Relaxed structures: Fm-3m Ac(100) on R-3m NaLuS2(10-14)

2 cells of Ac(100) on 1 of NaLuS2(10-14), with [011] along [1-210]; the film is strained by −1.1% and −3.4% in the plane and +4.9% along its normal. The learned potential PET-MAD placed the film on the substrate, for up to three pairs of terminations. DFT then relaxed up to 6 Å on each side of the interface, with the rest of the substrate held and the rest of the film rigid, and the same atoms of each slab alone.

The interface (Ac10Lu7Na7S14), relaxed in r2SCAN+rVV10:
38
Lattice="3.8648 0 0 0 7.9165 0 0 0 44.8" pbc="T T F"
S 1.936 6.633 7.118
Na 0.004 4.527 7.235
S 1.935 2.329 7.346
Lu 0.002 0.44 7.446
S 0.001 0.579 10.016
Lu 1.933 2.466 10.019
Na 1.932 6.378 9.999
S 0.001 4.301 10.116
S 1.932 2.478 12.714
Na 0 0.369 12.802
Lu 0 4.328 12.802
S 1.932 6.177 12.89
S 0 4.365 15.478
Na 1.932 2.256 15.566
Lu 1.932 6.214 15.566
S 0 0.148 15.655
S 1.932 6.252 18.243
Lu 0 0.185 18.331
Na 0 4.143 18.331
S 1.932 2.034 18.419
S 3.864 0.213 21.005
Lu 1.931 2.056 21.098
Na 1.931 6.021 21.089
S 3.864 3.9 21.174
S 1.93 2.111 23.793
Lu 3.864 3.992 23.793
Na 3.864 7.887 23.829
S 1.931 5.791 23.937
Ac 1.919 2.084 26.896
Ac 1.941 5.885 26.955
Ac 3.861 0.042 29.61
Ac 3.853 3.99 29.737
Ac 1.921 2.01 32.469
Ac 1.921 5.969 32.469
Ac 3.853 0.039 35.211
Ac 3.853 3.997 35.211
Ac 1.917 2.019 37.865
Ac 1.917 5.977 37.865

The strained slab of Fm-3m Ac(100) alone (Ac10), relaxed in r2SCAN+rVV10:
10
Lattice="3.8648 0 0 0 7.9165 0 0 0 24" pbc="T T F"
Ac 1.859 2.042 6.471
Ac 1.859 6.002 6.473
Ac 3.79 0.062 9.191
Ac 3.793 4.019 9.191
Ac 1.862 2.041 11.977
Ac 1.862 5.999 11.977
Ac 3.794 0.069 14.719
Ac 3.794 4.028 14.719
Ac 1.857 2.049 17.372
Ac 1.857 6.007 17.372
